Relaxed surfaces of Zn4B6O13 (I-43m)

Miller indices refer to the conventional cell with roughly a = 7.5 Å. A slab's termination, or an adsorbate's site, needn't be the most stable one. Unless it was free, the lattice is the bulk crystal's, which may come from another functional.

A (110) slab (24 B, 52 O and 16 Zn atoms), relaxed in r2SCAN with the first 34 atoms held:
92
Lattice="6.4627 0 0 -2.1542 12.1862 0 0 0 24.4936" pbc="T T F"
Zn 3.651 1.186 10.636
O 0.84 1.37 10.636
Zn -0.181 3.047 10.636
O 4.308 3.047 10.636
O 0.583 5.757 10.636
Zn -0.658 7.279 10.636
O 2.995 7.463 10.636
O 0 9.14 10.636
Zn 1.973 9.14 10.636
O 2.737 11.85 10.636
B 1.077 0.762 11.955
B 1.077 5.331 11.955
B 3.231 6.855 11.955
B 3.231 11.425 11.955
O 2.52 0.503 12.088
O 0.84 3.885 12.088
O 2.52 5.576 12.113
O 4.674 6.596 12.088
O 2.995 9.978 12.088
O -1.789 11.669 12.113
Zn 3.651 3.977 12.247
Zn -0.658 10.07 12.247
O 4.674 0.014 12.983
O 0.583 1.691 12.983
O 0.366 6.108 12.983
O 2.737 7.784 12.983
B 3.231 0 13.274
B 1.077 3.047 13.274
B -1.077 6.093 13.274
B 3.231 9.14 13.274
O 2.52 3.061 13.565
O 4.891 4.738 13.565
O 4.674 9.154 13.565
O 0.583 10.831 13.565
O 2.05 3.211 7.156
O 4.86 5.251 7.198
Zn -1.569 11.476 7.221
Zn 3.212 4.568 7.515
O 4.524 9.518 7.512
O 0.352 11.058 7.5
B 1.181 2.958 8.123
B -1.035 5.971 8.154
B 3.429 9.092 8.243
B 1.067 11.968 8.243
O 2.442 12.089 8.246
O 0.623 1.649 8.256
O 0.321 6.128 8.311
O 2.857 7.88 8.263
Zn -0.51 9.799 8.894
O 0.799 3.872 9.115
O 2.509 5.617 9.086
O 4.683 6.671 9.149
O 2.527 0.53 9.176
O 2.923 10.001 9.184
O -1.807 11.664 9.172
B 1.044 0.805 9.339
B 1.077 5.386 9.274
B 3.21 6.864 9.28
B 3.193 11.452 9.338
Zn 5.825 0.897 14.308
Zn 1.546 6.941 14.334
O 0.402 8.588 14.348
O 4.663 2.505 14.427
O 2.995 0.834 14.468
B 3.217 2.298 14.547
O 0.341 3.531 14.475
B 5.361 3.805 14.548
O 5.144 6.93 14.47
O 2.548 9.662 14.463
B -1.053 8.361 14.56
B 1.105 9.848 14.551
O 2.257 5.927 15.746
Zn -0.092 12.008 15.843
O 0.093 0.015 15.93
O 2.712 2.727 15.891
O -1.433 8.856 15.915
O 0.839 10.383 15.909
Zn 1.389 4.308 15.977
O 5.049 4.309 15.958
Zn 4.091 6.203 16.103
Zn 3.627 10.247 16.1
B 5.349 3.383 16.935
B 3.217 2.069 17.009
B -0.808 8.177 17.045
B 1.229 9.627 17.098
Zn 0.552 1.394 17.235
O 0.196 3.237 17.295
O 5.202 6.994 17.398
O 2.478 1.041 17.51
O 4.454 2.457 17.489
O 2.471 9.783 17.514
O 0.273 8.81 17.639

A (110) slab (12 B, 26 O and 8 Zn atoms), relaxed in r2SCAN:
46
Lattice="6.4627 0 0 -2.1542 6.0931 0 0 0 24.4936" pbc="T T F"
O 4.616 0.358 7.182
B 2.483 5.11 7.401
O 1.344 4.406 7.595
O 3.731 4.543 7.786
O 0.427 0.589 8.103
B 5.391 1.022 8.177
O 5.432 2.404 8.202
Zn 0.886 2.647 8.252
B -1.808 5.367 8.433
Zn 4.085 3 9.451
O -1.228 4.795 9.541
O 4.858 0.435 9.555
Zn 1.512 4.954 9.676
O 2.148 3.065 9.79
B 5.348 0.827 10.894
B -1.079 5.402 10.906
O 0.333 0.556 11.045
O 0.349 5.68 11.049
O 5.121 2.26 11.054
Zn 1.488 2.128 11.306
O 4.643 0.026 11.919
O -1.572 4.445 11.892
B -1.09 3.099 12.219
B 3.218 0.053 12.274
O 2.737 1.398 12.602
O 0.335 3.072 12.575
Zn 3.642 5.175 13.188
O 4.657 2.633 13.444
O 2.487 3.603 13.449
O 0.813 5.307 13.44
B 3.23 2.355 13.588
B 1.039 3.874 13.599
O -0.006 0.019 14.703
Zn -0.642 1.908 14.818
O 0.55 3.482 14.939
O 3.081 1.748 14.953
Zn -0.223 6.047 15.043
B 2.5 2.32 16.061
Zn 3.041 5.694 16.242
B 1.082 4.069 16.316
O 1.124 5.45 16.292
O 2.581 3.635 16.39
O 1.577 1.496 16.708
O 5.653 1.359 16.898
B 0.328 2.064 17.092
O 0.308 3.405 17.311

A (110) slab (12 B, 26 O and 8 Zn atoms), relaxed in r2SCAN with the first 23 atoms held:
46
Lattice="6.4627 0 0 -2.1542 6.0931 0 0 0 23.7571" pbc="T T F"
O 0 0 9.899
Zn 1.973 0 9.899
O 2.995 1.677 9.899
Zn -0.658 1.86 9.899
O 0.583 3.382 9.899
B 3.231 2.285 11.218
B 1.077 3.808 11.218
O 4.674 2.544 11.351
O 2.52 3.564 11.376
O 0.84 5.255 11.351
Zn 3.651 5.163 11.51
O 2.737 1.355 12.247
O 0.366 3.032 12.247
B 3.231 0 12.538
B -1.077 3.047 12.538
O 4.891 4.402 12.828
O 2.52 6.079 12.828
Zn 1.496 2.116 13.565
O 0.366 0.517 13.699
O 5.149 2.208 13.724
O 0.366 5.591 13.724
B 5.386 0.762 13.857
B -1.077 5.331 13.857
O 4.808 3.795 6.43
O 1.973 5.798 6.429
Zn 3.16 4.471 6.707
B 3.297 0.043 7.414
B -1.059 3.124 7.415
O 2.757 1.294 7.563
O 0.301 3.033 7.562
O 4.663 2.48 8.425
O 2.501 3.537 8.358
O 0.785 5.224 8.426
B 3.191 2.253 8.523
B 1.061 3.76 8.523
Zn 1.611 4.949 15.021
Zn 4.134 2.949 15.213
O 2.162 3.078 15.248
O -1.354 4.72 15.194
O 5.005 0.336 15.275
B 5.814 0.908 16.271
B -0.879 5.395 16.32
O 5.535 2.193 16.598
Zn 0.771 3.118 16.702
O 0.459 0.298 16.844
O 0.35 5.076 16.786

A (111) slab (30 B, 65 O and 20 Zn atoms), relaxed in r2SCAN with the first 46 atoms held:
115
Lattice="10.5536 0 0 5.2768 9.1397 0 0 0 24.2918" pbc="T T F"
O 9.102 2.544 10.148
O 12.006 2.544 10.148
O 6.754 6.61 10.148
O 14.353 6.61 10.148
O 8.206 9.125 10.148
O 12.901 9.125 10.148
O 5.277 0.336 10.365
O 2.929 4.402 10.365
O 7.624 4.402 10.365
O 3.825 2.208 10.622
O 6.729 2.208 10.622
O 5.277 4.723 10.622
B 3.958 0.762 10.859
B 6.596 0.762 10.859
B 2.638 3.047 10.859
B 7.915 3.047 10.859
B 3.958 5.331 10.859
B 6.596 5.331 10.859
Zn 10.554 1.86 11.278
Zn 6.888 8.209 11.278
Zn 14.219 8.209 11.278
Zn 10.554 6.093 11.755
O 0 0 11.936
O 3.8 0.517 12.302
O 6.754 0.517 12.302
O 2.348 3.032 12.302
O 8.206 3.032 12.302
O 3.825 5.591 12.302
O 6.729 5.591 12.302
O 10.554 3.382 12.519
O 8.206 7.448 12.519
O 12.901 7.448 12.519
O 9.102 5.255 12.777
O 12.006 5.255 12.777
O 10.554 7.77 12.777
B 9.234 3.808 13.013
B 11.873 3.808 13.013
B 7.915 6.093 13.013
B 13.192 6.093 13.013
B 9.234 8.378 13.013
B 11.873 8.378 13.013
Zn 3.666 2.116 13.433
Zn 6.888 2.116 13.433
Zn 5.277 4.907 13.433
Zn 0 0 13.909
O 5.277 3.047 14.09
Zn 5.276 1.038 7.642
Zn 3.538 4.052 7.642
Zn 7.017 4.05 7.642
O 5.277 3.047 7.713
Zn 0 0 7.957
O 8.864 3.582 7.959
O 12.244 3.582 7.959
O 7.534 5.885 7.959
O 13.573 5.886 7.959
O 9.224 8.812 7.959
O 11.883 8.813 7.959
O 2.35 1.357 8.175
O 8.203 1.357 8.175
O 5.277 6.426 8.175
O 10.554 1.834 8.36
O 6.865 8.222 8.36
O 14.242 8.223 8.36
B 2.722 0.048 8.607
B 7.832 0.049 8.607
B 1.403 2.333 8.607
B 9.151 2.333 8.607
B 3.958 6.758 8.607
B 6.595 6.758 8.607
Zn 9.003 5.199 9.012
Zn 12.103 5.198 9.012
Zn 10.554 7.883 9.012
Zn 5.277 3.047 9.674
O 10.554 6.093 9.82
O 9.059 3.556 14.484
O 12.048 3.556 14.484
O 7.609 6.068 14.484
O 13.498 6.068 14.484
O 9.103 8.656 14.484
O 12.004 8.656 14.484
O 2.353 1.359 14.73
O 8.2 1.359 14.73
O 5.277 6.422 14.73
O 10.554 1.68 14.966
O 6.731 8.3 14.966
O 14.376 8.3 14.966
B 9.261 2.274 15.189
B 11.846 2.274 15.189
B 6.6 6.884 15.189
B 14.507 6.884 15.189
B 7.892 9.122 15.189
B 13.215 9.122 15.189
Zn 9.058 5.23 15.468
Zn 12.049 5.23 15.468
Zn 10.554 7.82 15.468
Zn 5.277 3.047 15.965
O 10.554 6.093 16.155
O 2.995 0.005 16.64
O 7.558 0.005 16.64
O 1.502 2.592 16.64
O 9.051 2.591 16.64
O 3.784 6.543 16.64
O 6.77 6.543 16.64
B 3.97 0.812 16.989
B 6.584 0.812 16.989
B 2.688 3.032 16.989
B 7.866 3.032 16.989
B 3.995 5.296 16.989
B 6.559 5.296 16.989
O 5.277 0.327 17.087
O 3.852 2.224 17.132
O 6.702 2.224 17.132
O 2.922 4.406 17.087
O 7.632 4.406 17.087
O 5.277 4.692 17.132

A (211) slab (24 B, 52 O and 16 Zn atoms), relaxed in r2SCAN with the first 38 atoms held:
92
Lattice="6.4627 0 0 0 10.5536 0 0 0 26.1262" pbc="T T F"
O 5.149 1.452 10.869
B 3.231 3.958 10.946
B 3.231 6.596 10.946
O 5.149 9.102 10.869
O 4.674 3.825 11.205
O 4.674 6.729 11.205
O 2.154 0 11.708
Zn 4.127 0 11.708
B 5.386 2.638 11.708
O 0.366 2.929 11.693
O 0.366 7.624 11.693
B 5.386 7.915 11.708
O 0.583 5.277 12.043
O 2.52 3.8 12.225
O 2.52 6.754 12.225
B 1.077 3.958 12.469
B 1.077 6.596 12.469
O 4.891 2.348 13.063
O 4.891 8.206 13.063
O 5.149 0 13.384
Zn 1.496 0 13.568
Zn 3.651 3.666 13.824
Zn 3.651 6.888 13.824
O 0.84 3.825 13.916
O 0.84 6.729 13.916
B 5.386 1.319 13.993
B 5.386 9.234 13.993
O 0.366 1.452 14.252
O 0.366 9.102 14.252
O 2.52 2.348 14.74
O 2.52 8.206 14.74
B 1.077 2.638 14.754
O 4.308 5.277 14.754
Zn 6.282 5.277 14.754
B 1.077 7.915 14.754
O 2.737 0 15.09
O 4.674 1.477 15.271
O 4.674 9.076 15.271
O 0.435 8.075 6.922
O 0.876 10.483 7.313
Zn 5.614 6.978 7.647
O 3.067 3.799 7.83
B 0.961 9.025 7.761
Zn 3.495 10.366 7.798
O 3.453 6.546 7.883
O 2.464 8.837 7.987
B 1.161 0.95 8.13
O 2.484 1.446 8.09
Zn 4.871 4.325 8.102
Zn 2.023 5.334 8.458
O 4.679 2.357 8.628
O 6.396 5.324 8.616
B 3.3 7.768 8.619
B 3.211 2.645 8.665
O 4.658 8.322 8.66
O 4.917 0.04 9.013
O 0.384 1.496 9.142
O 0.371 9.073 9.186
B 5.378 1.356 9.409
B 5.421 9.244 9.442
O 2.75 2.87 10.042
O 2.738 7.586 9.995
O 2.978 5.256 10.331
Zn 5.843 5.31 10.526
Zn 1.514 8.913 10.738
Zn 1.498 1.623 10.844
B 3.229 1.313 15.546
B 3.222 9.272 15.517
O 0.55 2.94 16.106
O 0.584 7.622 16.11
O 0.939 5.287 16.396
Zn 3.433 5.136 16.501
Zn 5.941 9.098 16.821
Zn 5.705 1.597 16.918
O 3.052 1.414 16.952
B 1.078 6.603 17.041
O 3.016 9.066 16.974
B 1.081 3.925 17.072
O 2.488 3.759 17.351
O 2.541 6.74 17.351
B 3.337 7.847 17.434
O 0.015 0.064 17.715
B 3.123 2.524 17.937
O 4.657 7.66 17.897
O 4.627 2.914 18.011
O 4.82 5.294 18.09
B 5.448 6.534 18.143
B 5.419 3.998 18.192
Zn 1.6 0.729 18.339
O 0.283 3.858 18.267
O 0.304 6.727 18.259
O 2.588 2.054 19.12

A (321) slab (36 B, 78 O and 24 Zn atoms), relaxed in r2SCAN with the first 54 atoms held:
138
Lattice="6.4627 0 0 -2.1542 16.1208 0 0 0 26.2546" pbc="T T F"
O 2.995 3.138 10.959
Zn 5.805 3.103 11.139
O 2.737 5.504 11.087
O 0.366 9.989 11.096
B 3.231 1.727 11.307
B -1.077 9.788 11.307
O 0 13.818 11.307
Zn 1.973 13.818 11.307
O 4.674 1.548 11.536
B 5.386 0.288 11.805
O 0.366 0.576 11.846
B 3.231 4.318 11.805
O 4.674 4.4 12.085
Zn 1.496 6.654 12.083
O 5.149 6.793 12.204
O 2.737 11.256 12.194
O 2.52 1.331 12.533
O 0.583 2.815 12.634
O 0.366 5.187 12.733
Zn 1.496 9.818 12.692
B 1.077 1.439 12.803
B 5.386 5.47 12.803
O 5.149 9.645 12.752
O 2.995 13.501 12.953
O 2.52 4.232 13.091
Zn -0.658 13.466 13.134
O 2.737 15.867 13.081
B 1.077 4.03 13.301
O 2.154 8.06 13.301
Zn 4.127 8.06 13.301
B 3.231 12.091 13.301
O 4.674 11.911 13.531
B -1.077 10.651 13.8
O 0.366 10.94 13.841
B 3.231 14.681 13.8
Zn 3.651 0.897 14.078
O -1.789 14.763 14.079
O 0.84 1.036 14.198
O 4.891 5.499 14.189
O 2.52 11.694 14.527
O 0.583 13.179 14.628
O 0.84 3.887 14.747
Zn 3.651 4.061 14.687
O 0.366 15.55 14.728
B 1.077 11.803 14.797
B -1.077 15.833 14.797
O 5.149 7.744 14.948
Zn 1.496 7.709 15.128
O 4.891 10.11 15.076
O 2.52 14.595 15.085
Zn -0.181 2.303 15.296
O 4.308 2.303 15.296
B 5.386 6.333 15.296
B 1.077 14.394 15.296
O -1.275 14.673 6.975
O 0.357 1.02 7.182
Zn 1.377 14.779 7.449
O 0.353 13.027 7.456
B -1.01 13.531 7.583
B -1.229 16.061 7.753
O 2.466 12.055 7.868
O 2.427 0.018 8.02
Zn 5.569 2.093 8.123
B 1.137 12.02 8.102
O 0.365 6.547 8.232
O 3.446 2.256 8.269
O 4.687 12.798 8.474
Zn 5.619 5.176 8.724
O 2.73 14.246 8.669
O 4.655 0.408 8.752
B 3.294 0.978 8.798
O 3.44 4.93 8.782
B 3.225 12.891 8.774
O 0.882 8.858 8.931
Zn 2.169 3.513 9.015
O 0.533 11.252 9.05
O -1.801 15.643 9.125
B 0.946 7.378 9.173
O 0.039 3.448 9.314
O 2.442 7.105 9.349
B 3.25 15.494 9.343
Zn 3.439 8.638 9.422
B 3.289 5.941 9.734
B 1.056 9.949 9.758
O 4.671 6.454 9.897
O 2.512 10.167 10.086
Zn -0.703 12.377 10.145
O 2.757 0.897 10.212
O 3.025 12.533 10.205
O 0.373 7.168 10.6
Zn -0.638 15.629 10.63
O 4.872 8.611 10.681
B 5.417 7.22 10.813
O 4.669 10.954 10.777
B 3.228 11.215 10.797
O 3.005 15.365 10.804
O 0.358 6.14 15.6
B 1.065 4.875 15.788
B -1.068 8.933 15.761
O 2.512 5.14 15.916
O 0.376 8.994 16.083
Zn 3.53 11.162 16.091
O 0.911 11.396 16.21
O -1.573 15.857 16.211
Zn 3.836 14.192 16.473
O 4.65 5.926 16.558
O 2.693 7.402 16.717
B 3.215 6.068 16.806
O 0.853 14.27 16.778
O 0.992 1.98 16.938
Zn 3.314 1.984 16.901
B 1.024 10.055 16.883
O 4.668 8.858 17.015
O 2.465 9.764 16.978
O 0.554 4.314 17.1
O 4.288 12.566 17.199
B 1.06 0.527 17.326
B 3.299 8.635 17.41
Zn -0.481 11.917 17.423
B 1.17 15.357 17.489
O 2.507 0.327 17.657
B 1.048 3.172 17.839
Zn -0.498 5.746 17.989
O 2.476 15.473 17.987
O 2.5 3.252 18.228
O 0.313 10.272 18.167
O 2.979 5.608 18.277
B 5.41 0.418 18.381
O 0.267 0.239 18.494
O 4.791 1.678 18.524
B 3.308 4.318 18.496
Zn -0.802 8.735 18.657
O 3.402 8.415 18.843
B 5.406 2.891 18.861
O 4.626 4.041 18.886
O 0.261 3.023 19.041
Zn 1.907 7.388 19.046
O 0.105 7.092 19.136

A (110) slab (24 B, 52 O and 16 Zn atoms), relaxed in r2SCAN:
92
Lattice="6.4627 0 0 -2.1542 12.1862 0 0 0 24.4936" pbc="T T F"
Zn -0.598 10.938 6.818
Zn 3.251 10.332 6.875
O 1.218 10.555 6.936
O -1.612 9.147 6.984
O 4.308 11.96 6.955
B -1.173 8.486 8.182
O 4.694 2.553 8.309
O 5.156 7.022 8.344
O 0.328 8.746 8.327
B 1.167 9.967 8.256
O 3.035 0.909 8.43
O 0.351 3.55 8.429
Zn 5.994 0.754 8.465
O 2.537 9.591 8.528
B 3.37 2.189 8.631
B 5.479 3.689 8.597
Zn 1.318 7.287 8.845
O 4.845 4.757 9.168
O 2.573 3.107 9.279
O 0.605 10.88 9.294
O 4.687 9.133 9.421
B 5.338 6.195 9.465
B 3.265 0.02 9.577
B 1.087 3.046 9.571
B 3.274 9.176 9.677
O 4.72 0.059 9.879
O 0.612 1.696 9.87
O 0.32 6.075 9.87
O 2.732 7.809 9.972
Zn -0.612 10.091 10.62
Zn 3.653 4.121 10.669
O 4.642 6.534 10.747
O 2.558 0.541 10.784
O 0.849 3.874 10.779
O 2.463 5.604 10.799
O 3.003 10.033 10.844
O -1.75 11.695 10.776
B 1.113 0.777 10.92
B 1.025 5.326 10.925
B 3.225 6.861 10.936
B 3.26 11.476 10.932
Zn 3.659 1.223 12.247
O 0.884 1.398 12.247
Zn -0.161 3.034 12.247
O 4.315 3.129 12.247
O 0.504 5.732 12.247
Zn -0.741 7.279 12.247
O 3.054 7.476 12.247
O 0.009 9.112 12.247
Zn 1.976 9.151 12.247
O 2.787 11.948 12.247
B 1.113 0.777 13.574
B 1.025 5.326 13.569
B 3.225 6.861 13.558
O 3.003 10.033 13.649
B 3.26 11.476 13.561
O 2.558 0.541 13.709
O 0.849 3.874 13.715
O 2.463 5.604 13.694
O 4.642 6.534 13.746
O -1.75 11.695 13.718
Zn 3.653 4.121 13.825
Zn -0.612 10.091 13.874
O 2.732 7.809 14.521
O 4.72 0.059 14.615
O 0.612 1.696 14.623
O 0.32 6.075 14.623
B 3.274 9.176 14.817
B 3.265 0.02 14.917
B 1.087 3.046 14.922
B 5.338 6.195 15.028
O 4.687 9.133 15.072
O 2.573 3.107 15.214
O 0.605 10.88 15.2
O 4.845 4.757 15.326
Zn 1.318 7.287 15.649
B 3.37 2.189 15.862
B 5.479 3.689 15.896
Zn 5.994 0.754 16.028
O 2.537 9.591 15.966
O 3.035 0.909 16.064
O 0.351 3.55 16.065
O 5.156 7.022 16.149
O 4.694 2.553 16.185
O 0.328 8.746 16.167
B 1.167 9.967 16.238
B -1.173 8.486 16.312
O -1.612 9.147 17.51
O 4.308 11.96 17.538
Zn 3.251 10.332 17.618
O 1.218 10.555 17.558
Zn -0.598 10.938 17.675
